Relaxed structures from a DFT study of B on C's site at the Si core of the basal 30° Shockley partial in SiC (P63mc)

They can include metastable forms and reference structures, such as a clean host or a free molecule. Learned potentials proposed many of the starting structures, and made any amorphous part.

The defect in the dipole's cell (BC447Si448, charge -1), relaxed in r2SCAN:
896
Lattice="19.1785 -20.1684 -0.681 18.2296 20.1684 0.7312 0 0 12.3107" pbc="T T T"
Si 11.869 0.264 0.046
Si 20.818 -2.199 0.132
C 15.394 -0.33 0.087
C 17.271 -17.956 0.192
Si 20.834 -17.333 0.196
C 20.887 -15.442 0.249
C 20.896 -5.353 0.241
Si 19.106 -4.728 0.228
C 19.05 -2.833 0.158
C 24.425 -2.805 0.181
Si 15.492 -2.219 0.193
Si 26.207 -2.147 0.198
C 15.553 -15.432 0.286
Si 19.112 -14.809 0.26
C 19.141 -12.913 0.291
C 24.501 -12.928 0.313
Si 15.585 -12.287 0.325
Si 20.925 -12.29 0.291
C 15.593 -10.401 0.325
C 20.932 -10.398 0.302
Si 17.369 -9.771 0.302
Si 22.714 -9.763 0.322
C 17.362 -7.878 0.284
C 22.705 -7.863 0.315
Si 15.583 -7.26 0.298
Si 20.919 -7.243 0.282
C 15.562 -5.374 0.271
Si 13.782 -4.755 0.311
Si 24.472 -4.699 0.276
C 13.742 -2.862 0.275
Si 10.249 -2.318 0.337
C 13.807 -12.898 0.365
C 10.257 -10.388 0.427
C 26.287 -10.407 0.382
Si 12.037 -9.773 0.376
Si 28.07 -9.771 0.449
C 12.033 -7.89 0.356
Si 10.253 -7.285 0.417
Si 26.283 -7.217 0.387
C 10.249 -5.412 0.421
C 26.275 -5.314 0.351
C 28.065 -7.863 0.474
Si 8.478 -4.785 0.495
Si 29.894 -4.709 0.536
C 8.486 -2.906 0.535
C 31.675 -5.359 0.596
C 29.94 -2.832 0.585
Si 8.667 0.247 0.592
C 3.22 -2.845 0.666
Si 4.997 -2.222 0.65
Si 31.742 -2.186 0.69
C 5.074 -0.328 0.748
C 31.902 -0.294 0.822
Si 3.324 0.312 0.777
Si 35.419 0.321 0.839
Si 30.15 0.351 0.909
C 3.425 2.202 0.873
Si 7.05 2.787 0.937
C 8.847 2.114 0.989
C 30.212 2.272 1.012
Si 33.736 2.844 0.963
C 7.09 4.684 0.995
Si 5.302 5.337 0.964
Si 7.111 7.859 1.039
Si 28.481 2.972 1.145
Si 10.698 5.296 1.121
Si 32.017 5.377 1.07
C 10.69 7.209 1.123
C 28.491 4.835 1.163
Si 26.711 5.422 1.242
C 26.708 7.302 1.232
Si 12.472 7.852 1.205
Si 28.488 7.906 1.173
C 12.465 9.75 1.215
Si 24.926 10.4 1.228
C 24.928 12.282 1.223
Si 12.472 12.921 1.248
C 24.992 2.255 1.315
C 12.497 4.682 1.258
C 23.179 4.756 1.322
Si 16.078 5.349 1.327
Si 21.404 5.373 1.342
C 16.052 7.245 1.283
C 21.382 7.266 1.309
Si 17.828 7.876 1.304
Si 23.153 7.898 1.284
C 17.818 9.765 1.292
C 23.148 9.778 1.265
Si 14.248 10.388 1.261
Si 19.596 10.399 1.292
C 14.254 12.287 1.281
C 19.603 12.293 1.299
Si 17.826 12.916 1.308
Si 23.158 12.909 1.27
C 17.852 14.805 1.339
C 23.173 14.792 1.3
Si 16.078 15.44 1.339
Si 21.409 15.431 1.337
Si 25.078 0.352 1.438
C 14.34 2.189 1.422
C 19.705 2.216 1.428
Si 12.524 2.785 1.354
Si 17.919 2.836 1.427
Si 23.224 2.864 1.371
C 17.865 4.726 1.358
C 16.132 17.334 1.4
Si 17.919 17.965 1.417
C 23.335 -0.296 1.52
Si 19.807 0.32 1.534
C 18.005 19.86 1.496
C 18.058 -0.321 1.574
Si 14.453 0.298 1.6
C 19.932 -17.959 1.72
Si 18.164 -17.329 1.74
C 16.393 -2.846 1.732
C 21.727 -2.823 1.694
Si 18.151 -2.21 1.685
Si 23.501 -2.179 1.687
C 12.663 -0.352 1.694
C 18.216 -15.438 1.794
Si 16.445 -14.805 1.825
Si 21.792 -14.816 1.797
C 21.819 -12.917 1.828
Si 18.251 -12.29 1.834
Si 23.606 -12.294 1.85
C 18.26 -10.401 1.839
Si 20.039 -9.767 1.837
C 14.695 -7.879 1.847
C 20.03 -7.872 1.823
Si 18.248 -7.252 1.816
C 18.225 -5.364 1.78
C 23.58 -5.337 1.818
Si 16.442 -4.739 1.792
Si 21.783 -4.717 1.774
C 27.181 -2.76 1.805
Si 12.828 -2.234 1.807
C 16.472 -12.911 1.855
Si 12.924 -12.273 1.915
C 12.928 -10.394 1.907
C 23.609 -10.398 1.867
Si 14.702 -9.77 1.867
Si 25.393 -9.762 1.912
C 25.386 -7.853 1.918
Si 12.913 -7.265 1.883
Si 23.598 -7.231 1.859
C 12.894 -5.378 1.867
Si 11.114 -4.758 1.944
Si 27.182 -4.666 1.899
Si 9.364 -9.774 1.975
C 9.361 -7.897 1.962
Si 7.588 -7.276 2.022
Si 28.964 -7.226 2.032
C 7.597 -5.4 2.045
C 28.973 -5.329 2.048
C 11.067 -2.832 1.951
Si 5.837 -4.75 2.105
Si 7.664 -2.259 2.117
Si 29.039 -2.188 2.128
Si 32.577 -4.721 2.16
C 5.875 -2.856 2.163
C 32.629 -2.825 2.228
Si 2.346 -2.208 2.216
C 7.826 -0.368 2.195
Si 34.425 -2.199 2.267
C 2.421 -0.314 2.293
Si 0.666 0.319 2.316
Si 6.025 0.287 2.277
C 34.524 -0.304 2.367
Si 32.754 0.325 2.406
Si 27.605 0.57 2.378
C 6.125 2.174 2.444
Si 4.343 2.819 2.429
B 29.266 -0.309 2.471
C 32.844 2.221 2.497
C 4.394 4.712 2.487
Si 9.781 2.726 2.619
Si 31.087 2.862 2.567
C 9.791 4.644 2.625
C 31.127 4.758 2.616
Si 8 5.308 2.558
C 8.007 7.219 2.583
C 27.603 2.403 2.705
Si 29.371 5.421 2.695
C 29.377 7.301 2.704
Si 9.792 7.848 2.652
C 9.787 9.751 2.678
Si 11.569 10.39 2.744
Si 25.847 2.93 2.822
C 25.819 4.805 2.799
Si 13.395 5.328 2.799
Si 24.051 5.402 2.845
C 13.375 7.229 2.76
C 18.72 7.255 2.85
C 24.04 7.288 2.821
Si 15.154 7.865 2.81
Si 20.493 7.885 2.846
Si 25.817 7.904 2.777
C 15.144 9.756 2.806
C 20.485 9.771 2.83
C 25.814 9.78 2.759
Si 16.925 10.394 2.829
Si 22.261 10.403 2.809
C 11.569 12.294 2.771
C 16.932 12.29 2.842
C 22.267 12.291 2.811
Si 15.151 12.916 2.83
Si 20.494 12.915 2.839
C 11.607 2.135 2.896
C 22.354 2.231 2.93
Si 15.24 2.823 2.95
C 15.191 4.712 2.867
C 20.526 4.737 2.894
Si 18.746 5.36 2.89
C 15.177 14.807 2.862
C 20.516 14.802 2.87
Si 18.747 15.436 2.888
C 18.795 17.33 2.946
C 26.011 -0.246 2.987
Si 22.447 0.334 3.043
C 17.037 2.206 2.975
Si 20.578 2.847 2.952
C 15.403 -0.334 3.131
C 20.697 -0.311 3.092
Si 17.15 0.31 3.088
C 19.049 -2.833 3.239
Si 20.815 -2.199 3.212
C 17.271 -17.956 3.27
Si 20.835 -17.333 3.271
C 20.888 -15.442 3.326
Si 19.113 -14.809 3.337
C 15.563 -5.375 3.346
C 20.895 -5.354 3.32
Si 19.105 -4.728 3.307
C 13.742 -2.866 3.332
C 24.443 -2.789 3.261
Si 15.492 -2.222 3.258
Si 26.239 -2.113 3.269
Si 11.792 0.254 3.295
C 15.554 -15.432 3.364
C 13.808 -12.899 3.443
C 19.141 -12.913 3.368
C 24.499 -12.925 3.391
Si 15.585 -12.287 3.401
Si 20.925 -12.29 3.368
C 15.593 -10.401 3.4
C 20.932 -10.399 3.379
Si 17.369 -9.771 3.379
Si 22.714 -9.764 3.4
C 12.033 -7.89 3.433
C 17.362 -7.878 3.36
C 22.705 -7.864 3.394
Si 15.583 -7.26 3.376
Si 20.919 -7.244 3.361
C 26.279 -5.309 3.435
Si 13.783 -4.757 3.384
Si 24.479 -4.689 3.354
C 10.256 -10.386 3.506
C 26.287 -10.407 3.461
Si 12.037 -9.773 3.452
Si 28.07 -9.77 3.527
Si 10.252 -7.286 3.485
Si 26.284 -7.214 3.468
C 10.247 -5.415 3.492
C 28.066 -7.862 3.553
Si 8.476 -4.791 3.584
Si 29.896 -4.709 3.629
C 8.474 -2.917 3.646
Si 10.229 -2.317 3.597
C 31.676 -5.362 3.674
C 3.22 -2.844 3.737
C 29.944 -2.836 3.701
Si 4.998 -2.221 3.719
Si 31.738 -2.181 3.776
C 5.083 -0.327 3.792
Si 3.328 0.312 3.834
Si 8.593 0.262 3.841
Si 35.422 0.32 3.917
C 3.428 2.202 3.948
C 31.887 -0.29 3.956
Si 30.11 0.37 4.031
Si 7.036 2.802 4.022
Si 33.736 2.844 4.039
Si 5.299 5.342 4.042
C 8.812 2.138 4.085
C 30.214 2.267 4.127
C 7.082 4.694 4.074
Si 32.018 5.377 4.148
Si 7.111 7.859 4.117
C 10.218 -0.507 4.159
Si 28.476 2.931 4.226
C 28.486 4.812 4.248
Si 10.7 5.296 4.196
C 10.69 7.209 4.199
C 12.503 4.687 4.329
Si 26.713 5.417 4.319
C 26.709 7.299 4.31
Si 12.473 7.851 4.282
Si 28.487 7.908 4.251
C 12.465 9.75 4.293
C 23.149 9.779 4.344
Si 14.249 10.388 4.339
Si 24.926 10.401 4.305
C 24.928 12.283 4.3
Si 12.473 12.919 4.324
Si 23.158 12.909 4.345
C 24.994 2.265 4.391
Si 12.537 2.795 4.425
Si 23.225 2.866 4.447
C 17.863 4.725 4.437
C 23.179 4.756 4.4
Si 16.076 5.347 4.406
Si 21.404 5.373 4.42
C 16.051 7.244 4.361
C 21.382 7.266 4.387
Si 17.827 7.876 4.382
Si 23.153 7.898 4.362
C 17.817 9.764 4.37
Si 19.596 10.399 4.37
C 14.255 12.286 4.359
C 19.603 12.292 4.377
Si 17.826 12.916 4.386
C 17.852 14.804 4.417
C 23.173 14.793 4.373
Si 16.079 15.439 4.416
Si 21.409 15.432 4.412
Si 25.104 0.368 4.495
C 14.357 2.191 4.494
C 19.702 2.216 4.507
Si 17.916 2.835 4.505
C 16.133 17.334 4.478
Si 17.92 17.964 4.495
C 23.353 -0.288 4.59
Si 19.797 0.32 4.614
C 18.006 19.859 4.575
C 18.04 -0.32 4.655
Si 14.537 0.297 4.662
C 19.935 -17.96 4.798
Si 18.166 -17.33 4.817
C 16.382 -2.842 4.811
C 21.731 -2.82 4.77
Si 18.143 -2.209 4.764
Si 23.506 -2.173 4.759
C 12.847 -0.367 4.75
C 18.217 -15.439 4.871
Si 16.446 -14.805 4.902
Si 21.789 -14.812 4.875
C 16.471 -12.91 4.933
C 21.817 -12.914 4.906
Si 18.251 -12.289 4.912
Si 23.605 -12.294 4.928
C 18.259 -10.4 4.917
C 23.609 -10.398 4.946
Si 14.707 -9.776 4.944
Si 20.038 -9.767 4.915
C 14.706 -7.892 4.924
C 20.029 -7.871 4.901
Si 18.246 -7.252 4.893
Si 23.598 -7.23 4.936
C 12.928 -5.417 4.944
C 18.222 -5.363 4.858
C 23.581 -5.336 4.892
Si 16.437 -4.737 4.87
Si 21.785 -4.715 4.851
C 27.2 -2.729 4.891
Si 12.874 -2.261 4.881
Si 12.925 -12.272 4.992
C 12.929 -10.393 4.984
Si 25.393 -9.761 4.99
C 9.364 -7.889 5.04
C 25.387 -7.852 4.997
Si 12.93 -7.285 4.961
Si 11.154 -4.837 5.018
Si 27.19 -4.655 4.977
C 11.167 -3.008 5.02
Si 9.365 -9.77 5.053
Si 7.587 -7.278 5.101
Si 28.963 -7.228 5.111
C 7.589 -5.405 5.125
C 28.97 -5.332 5.13
Si 5.828 -4.756 5.183
Si 32.581 -4.722 5.235
C 5.843 -2.87 5.243
Si 7.601 -2.251 5.199
Si 29.032 -2.137 5.21
C 32.64 -2.83 5.304
Si 2.353 -2.209 5.293
Si 34.432 -2.199 5.344
C 7.615 -0.358 5.295
C 2.44 -0.313 5.37
C 34.541 -0.305 5.449
Si 0.675 0.317 5.394
Si 5.928 0.303 5.368
Si 32.784 0.329 5.477
C 6.101 2.188 5.524
Si 4.333 2.831 5.509
C 29.178 -0.26 5.559
C 32.853 2.224 5.578
Si 31.099 2.873 5.646
C 4.388 4.72 5.565
Si 8.002 5.309 5.635
Si 9.8 2.739 5.686
C 9.797 4.651 5.702
C 31.132 4.763 5.698
C 8.008 7.219 5.662
Si 9.793 7.848 5.729
C 27.593 2.374 5.78
Si 29.373 5.423 5.765
C 13.374 7.227 5.839
C 29.378 7.302 5.779
C 9.787 9.751 5.756
C 25.815 9.781 5.836
Si 11.569 10.391 5.822
C 11.569 12.295 5.849
C 10.244 -0.516 5.899
Si 25.84 2.926 5.899
C 15.189 4.712 5.948
C 25.822 4.8 5.878
Si 13.393 5.325 5.88
Si 24.052 5.4 5.923
C 18.721 7.255 5.927
C 24.041 7.286 5.899
Si 15.153 7.864 5.888
Si 20.494 7.884 5.924
Si 25.818 7.905 5.854
C 15.143 9.756 5.884
C 20.486 9.771 5.907
Si 16.925 10.394 5.906
Si 22.262 10.403 5.887
C 16.932 12.289 5.92
C 22.268 12.293 5.889
Si 15.152 12.915 5.908
Si 20.495 12.916 5.917
C 15.179 14.805 5.94
C 20.518 14.803 5.947
C 25.949 -0.282 6.044
C 11.638 2.153 5.955
C 22.358 2.231 6.008
Si 15.236 2.822 6.03
Si 20.579 2.847 6.03
C 20.527 4.736 5.971
Si 18.746 5.36 5.967
Si 18.748 15.437 5.965
C 18.798 17.331 6.023
Si 22.456 0.335 6.115
Si 27.599 0.552 6.144
C 17.034 2.206 6.057
C 15.394 -0.33 6.242
C 20.704 -0.311 6.167
Si 11.868 0.264 6.202
Si 17.146 0.311 6.186
C 17.274 -17.955 6.349
C 19.05 -2.833 6.314
C 24.431 -2.799 6.338
Si 15.491 -2.219 6.348
Si 20.818 -2.199 6.288
Si 26.212 -2.134 6.346
Si 20.834 -17.333 6.35
C 15.555 -15.431 6.443
C 20.888 -15.442 6.404
Si 19.113 -14.809 6.415
C 19.142 -12.912 6.446
Si 20.925 -12.289 6.446
C 17.362 -7.878 6.439
Si 20.919 -7.243 6.438
C 15.562 -5.374 6.427
C 20.896 -5.353 6.396
Si 19.106 -4.728 6.384
Si 24.474 -4.694 6.431
C 13.741 -2.862 6.431
C 13.808 -12.897 6.521
C 24.501 -12.928 6.468
Si 15.586 -12.286 6.481
C 15.593 -10.401 6.48
C 20.932 -10.398 6.457
C 26.287 -10.407 6.538
Si 12.036 -9.773 6.531
Si 17.369 -9.771 6.457
Si 22.714 -9.762 6.478
C 12.033 -7.89 6.511
C 22.705 -7.862 6.471
Si 15.583 -7.26 6.454
Si 26.285 -7.211 6.545
C 26.28 -5.3 6.511
Si 13.782 -4.755 6.467
Si 10.249 -2.318 6.492
C 10.257 -10.388 6.583
Si 28.07 -9.77 6.605
C 28.065 -7.861 6.632
Si 10.252 -7.285 6.573
C 10.249 -5.412 6.577
Si 8.478 -4.785 6.651
Si 29.893 -4.697 6.695
C 8.486 -2.906 6.69
Si 8.667 0.247 6.747
C 31.673 -5.353 6.751
C 3.22 -2.845 6.821
C 29.941 -2.804 6.757
Si 4.997 -2.222 6.805
Si 31.753 -2.191 6.845
C 5.074 -0.328 6.903
Si 3.325 0.312 6.932
C 31.889 -0.297 6.999
Si 35.426 0.321 6.997
C 3.426 2.202 7.028
Si 30.148 0.342 7.077
C 8.847 2.114 7.144
Si 7.05 2.787 7.093
Si 33.74 2.846 7.119
Si 5.302 5.337 7.119
C 30.207 2.247 7.187
C 7.09 4.684 7.15
Si 32.019 5.38 7.228
Si 7.111 7.859 7.195
Si 28.482 2.969 7.299
C 28.492 4.83 7.321
Si 10.698 5.296 7.277
C 10.69 7.209 7.278
Si 28.488 7.905 7.329
C 12.497 4.682 7.413
Si 26.712 5.419 7.397
C 16.052 7.245 7.439
C 26.709 7.299 7.388
Si 12.472 7.852 7.361
Si 23.154 7.896 7.44
C 12.464 9.751 7.371
C 17.818 9.765 7.448
C 23.149 9.777 7.421
Si 14.248 10.389 7.416
Si 19.596 10.399 7.448
Si 24.926 10.399 7.383
C 14.253 12.289 7.437
C 24.928 12.282 7.379
Si 12.471 12.923 7.402
Si 23.158 12.909 7.425
C 24.998 2.253 7.472
Si 12.524 2.785 7.509
Si 23.225 2.864 7.527
C 17.865 4.726 7.514
C 23.182 4.754 7.478
Si 16.077 5.349 7.483
Si 21.405 5.372 7.498
C 21.383 7.265 7.465
Si 17.828 7.876 7.46
C 19.603 12.292 7.455
Si 17.826 12.915 7.463
C 17.853 14.804 7.495
C 23.173 14.792 7.456
Si 16.079 15.439 7.494
Si 21.409 15.431 7.492
Si 25.078 0.351 7.591
C 14.34 2.189 7.577
C 19.705 2.216 7.584
Si 17.918 2.837 7.582
C 16.134 17.333 7.557
Si 17.921 17.964 7.573
C 18.057 -0.321 7.73
C 23.342 -0.296 7.681
Si 19.806 0.32 7.69
C 18.009 19.859 7.653
C 21.729 -2.822 7.849
Si 18.15 -2.21 7.841
Si 23.503 -2.18 7.843
C 12.662 -0.352 7.849
Si 14.452 0.298 7.755
C 19.934 -17.959 7.876
Si 18.168 -17.328 7.895
C 18.218 -15.437 7.949
C 18.225 -5.364 7.935
Si 16.442 -4.738 7.947
Si 21.783 -4.717 7.929
C 16.393 -2.846 7.887
Si 16.448 -14.804 7.98
Si 21.792 -14.815 7.952
C 16.473 -12.91 8.01
C 21.819 -12.916 7.983
Si 18.252 -12.289 7.99
Si 23.606 -12.294 8.005
C 18.26 -10.4 7.995
C 23.609 -10.398 8.023
Si 14.703 -9.77 8.022
Si 20.039 -9.767 7.993
C 14.695 -7.879 8.002
C 20.03 -7.871 7.979
Si 12.913 -7.265 8.038
Si 18.248 -7.252 7.971
Si 23.597 -7.23 8.014
C 12.894 -5.378 8.022
C 23.58 -5.335 7.972
C 27.206 -2.721 7.969
Si 12.828 -2.234 7.963
Si 12.925 -12.272 8.07
C 12.927 -10.393 8.062
Si 9.364 -9.774 8.13
Si 25.393 -9.761 8.067
C 9.361 -7.897 8.117
C 25.386 -7.85 8.073
Si 11.113 -4.758 8.099
Si 27.191 -4.652 8.056
C 11.067 -2.832 8.106
Si 7.588 -7.276 8.177
Si 28.964 -7.224 8.187
C 7.597 -5.4 8.2
C 28.974 -5.321 8.204
Si 5.837 -4.75 8.26
Si 32.579 -4.721 8.315
C 5.876 -2.856 8.319
Si 7.664 -2.259 8.272
Si 29.055 -2.155 8.296
C 32.633 -2.826 8.384
Si 2.347 -2.209 8.371
Si 34.43 -2.2 8.423
C 7.826 -0.368 8.35
C 2.423 -0.314 8.449
Si 6.025 0.287 8.432
C 34.526 -0.305 8.523
Si 0.67 0.319 8.472
Si 27.638 0.55 8.507
C 29.277 -0.291 8.616
Si 32.764 0.329 8.562
C 6.125 2.174 8.599
Si 4.343 2.819 8.585
C 4.394 4.712 8.642
C 32.849 2.222 8.653
Si 31.093 2.863 8.725
Si 8 5.308 8.714
C 8.008 7.219 8.739
Si 9.781 2.726 8.774
C 9.791 4.644 8.78
C 31.129 4.756 8.772
Si 9.792 7.848 8.807
C 9.787 9.751 8.833
C 27.621 2.371 8.864
Si 29.372 5.419 8.852
C 13.375 7.229 8.915
C 29.378 7.299 8.86
Si 25.818 7.903 8.933
C 25.815 9.779 8.914
Si 11.569 10.392 8.9
C 11.568 12.297 8.926
Si 25.854 2.915 8.983
C 15.191 4.712 9.022
C 20.527 4.736 9.049
C 25.828 4.792 8.955
Si 13.395 5.328 8.954
Si 18.746 5.36 9.045
Si 24.056 5.396 9.001
C 18.721 7.255 9.005
C 24.043 7.283 8.976
Si 15.154 7.865 8.965
Si 20.494 7.884 9.001
C 15.144 9.758 8.961
C 20.485 9.771 8.985
Si 16.925 10.394 8.984
Si 22.262 10.402 8.965
C 16.931 12.29 8.997
C 22.267 12.291 8.966
Si 15.151 12.916 8.985
Si 20.494 12.915 8.994
C 15.178 14.807 9.017
C 20.516 14.801 9.025
Si 18.748 15.436 9.043
C 26.054 -0.248 9.145
C 11.607 2.134 9.051
C 17.037 2.206 9.131
C 22.355 2.23 9.086
Si 15.239 2.823 9.105
Si 20.578 2.847 9.108
C 18.796 17.329 9.101
C 20.698 -0.311 9.247
Si 17.149 0.31 9.244
Si 22.448 0.334 9.202
C 15.403 -0.334 9.286
C 17.274 -17.955 9.424
Si 20.836 -17.333 9.427
C 19.049 -2.833 9.394
C 24.446 -2.788 9.415
Si 15.492 -2.222 9.413
Si 20.815 -2.198 9.368
Si 26.239 -2.118 9.437
C 15.556 -15.43 9.518
C 20.889 -15.442 9.482
Si 19.113 -14.809 9.493
C 19.142 -12.913 9.524
C 24.499 -12.925 9.546
Si 20.925 -12.29 9.524
C 20.932 -10.399 9.534
Si 17.37 -9.771 9.534
C 17.362 -7.878 9.515
C 22.704 -7.864 9.548
Si 15.583 -7.26 9.531
Si 20.918 -7.244 9.516
C 15.563 -5.375 9.501
C 20.895 -5.354 9.475
Si 13.783 -4.758 9.539
Si 19.105 -4.728 9.462
Si 24.479 -4.689 9.508
C 13.742 -2.866 9.488
Si 11.792 0.254 9.45
C 13.809 -12.896 9.596
Si 15.586 -12.286 9.556
C 15.594 -10.4 9.555
C 26.287 -10.407 9.615
Si 12.036 -9.773 9.607
Si 22.714 -9.764 9.555
C 12.033 -7.89 9.589
Si 10.252 -7.286 9.641
Si 26.284 -7.212 9.621
C 10.247 -5.415 9.647
C 26.281 -5.303 9.586
C 10.256 -10.387 9.661
Si 28.07 -9.77 9.681
C 28.065 -7.861 9.706
Si 8.476 -4.791 9.74
C 31.671 -5.353 9.829
Si 29.891 -4.699 9.78
C 8.474 -2.917 9.801
C 29.934 -2.805 9.845
Si 10.228 -2.317 9.753
C 3.22 -2.844 9.893
Si 4.999 -2.222 9.875
Si 31.746 -2.185 9.931
C 5.084 -0.327 9.947
Si 3.329 0.312 9.99
Si 8.593 0.262 9.996
C 31.861 -0.291 10.089
Si 35.427 0.322 10.071
C 3.429 2.202 10.103
Si 30.095 0.354 10.167
C 8.812 2.138 10.24
Si 7.035 2.802 10.178
Si 33.741 2.848 10.195
C 7.082 4.694 10.23
Si 5.299 5.342 10.197
C 10.218 -0.507 10.315
C 30.208 2.247 10.266
Si 32.021 5.381 10.302
Si 7.111 7.859 10.272
Si 28.475 2.926 10.389
C 28.488 4.806 10.402
Si 10.7 5.296 10.351
C 10.69 7.209 10.354
Si 12.473 7.851 10.438
Si 28.488 7.907 10.406
C 12.465 9.75 10.448
C 24.998 2.26 10.547
C 12.503 4.687 10.484
Si 26.714 5.414 10.476
C 16.051 7.244 10.516
C 21.383 7.265 10.542
C 26.71 7.297 10.465
Si 17.827 7.876 10.537
Si 23.154 7.896 10.517
C 17.817 9.765 10.525
C 23.149 9.777 10.498
Si 14.248 10.39 10.494
Si 19.596 10.399 10.525
Si 24.926 10.4 10.46
C 14.252 12.289 10.514
C 19.603 12.292 10.533
C 24.928 12.283 10.455
Si 12.47 12.923 10.481
Si 17.826 12.915 10.541
Si 23.158 12.909 10.5
C 23.174 14.793 10.529
C 14.357 2.19 10.65
Si 12.537 2.795 10.58
Si 23.226 2.864 10.603
C 17.863 4.725 10.592
C 23.182 4.754 10.555
Si 16.076 5.348 10.561
Si 21.406 5.372 10.575
C 17.853 14.804 10.572
Si 16.079 15.439 10.572
Si 21.409 15.431 10.567
C 16.134 17.333 10.633
C 23.361 -0.288 10.741
Si 25.118 0.364 10.657
C 19.702 2.215 10.662
Si 17.916 2.835 10.66
Si 17.921 17.964 10.65
C 18.009 19.859 10.729
C 18.039 -0.32 10.81
Si 14.537 0.297 10.818
Si 19.797 0.319 10.769
C 21.732 -2.82 10.923
Si 18.143 -2.209 10.919
Si 23.507 -2.174 10.916
C 12.847 -0.367 10.906
C 19.935 -17.96 10.953
Si 18.166 -17.33 10.973
C 18.217 -15.438 11.027
Si 21.789 -14.812 11.031
Si 18.247 -7.252 11.049
C 18.222 -5.363 11.013
C 23.581 -5.338 11.046
Si 16.437 -4.737 11.026
Si 21.785 -4.716 11.005
C 16.382 -2.842 10.966
C 27.195 -2.738 11.049
Si 12.874 -2.261 11.036
Si 16.446 -14.805 11.058
C 16.471 -12.909 11.088
C 21.817 -12.914 11.061
Si 12.925 -12.272 11.146
Si 18.251 -12.289 11.068
Si 23.605 -12.295 11.083
C 12.929 -10.393 11.139
C 18.26 -10.4 11.072
C 23.609 -10.399 11.101
Si 14.707 -9.776 11.1
Si 20.038 -9.768 11.07
Si 25.393 -9.762 11.144
C 14.706 -7.891 11.079
C 20.029 -7.871 11.056
C 25.386 -7.853 11.148
Si 12.93 -7.285 11.116
Si 23.598 -7.231 11.09
C 12.928 -5.418 11.099
Si 27.188 -4.661 11.135
Si 9.365 -9.77 11.209
C 9.364 -7.889 11.196
Si 11.154 -4.837 11.173
C 11.167 -3.008 11.175
Si 7.587 -7.278 11.256
Si 28.963 -7.23 11.264
C 7.589 -5.405 11.28
C 28.97 -5.334 11.278
Si 5.828 -4.756 11.339
Si 32.58 -4.722 11.392
C 5.843 -2.87 11.398
Si 7.601 -2.251 11.354
Si 2.353 -2.209 11.449
Si 29.023 -2.144 11.38
C 32.637 -2.829 11.459
Si 34.431 -2.199 11.498
C 7.615 -0.358 11.451
C 2.44 -0.313 11.525
Si 0.675 0.317 11.549
Si 5.929 0.303 11.524
C 34.537 -0.305 11.591
Si 32.78 0.332 11.625
C 29.152 -0.257 11.656
C 6.101 2.188 11.68
C 32.853 2.226 11.726
Si 4.333 2.831 11.665
C 4.388 4.72 11.72
Si 9.8 2.739 11.842
Si 31.098 2.874 11.796
C 31.133 4.766 11.842
Si 8.002 5.309 11.791
C 8.008 7.219 11.817
C 27.59 2.374 11.935
C 9.797 4.651 11.857
Si 29.374 5.423 11.92
C 29.378 7.302 11.933
Si 9.793 7.847 11.884
C 9.787 9.751 11.911
C 25.821 4.8 12.034
Si 13.393 5.325 12.035
C 13.374 7.227 11.994
Si 15.153 7.864 12.043
Si 25.818 7.905 12.01
C 15.143 9.756 12.039
C 25.816 9.781 11.991
Si 11.569 10.391 11.977
Si 22.262 10.403 12.042
C 11.569 12.295 12.004
C 22.268 12.293 12.044
C 10.244 -0.516 12.055
C 11.638 2.153 12.111
Si 25.84 2.926 12.058
C 15.189 4.712 12.103
C 20.527 4.736 12.126
Si 18.746 5.36 12.122
Si 24.052 5.4 12.079
C 18.721 7.255 12.082
C 24.041 7.286 12.054
Si 20.494 7.884 12.079
C 20.485 9.771 12.062
Si 16.925 10.394 12.061
C 16.931 12.29 12.075
Si 15.151 12.915 12.063
Si 20.495 12.916 12.072
C 15.179 14.806 12.095
C 20.518 14.803 12.103
Si 18.748 15.437 12.121
C 25.944 -0.296 12.2
C 17.034 2.206 12.213
C 22.357 2.23 12.162
Si 15.236 2.822 12.186
Si 20.579 2.846 12.184
C 18.798 17.331 12.179
C 20.703 -0.311 12.318
Si 17.146 0.311 12.341
Si 22.457 0.334 12.268
Si 27.587 0.553 12.318
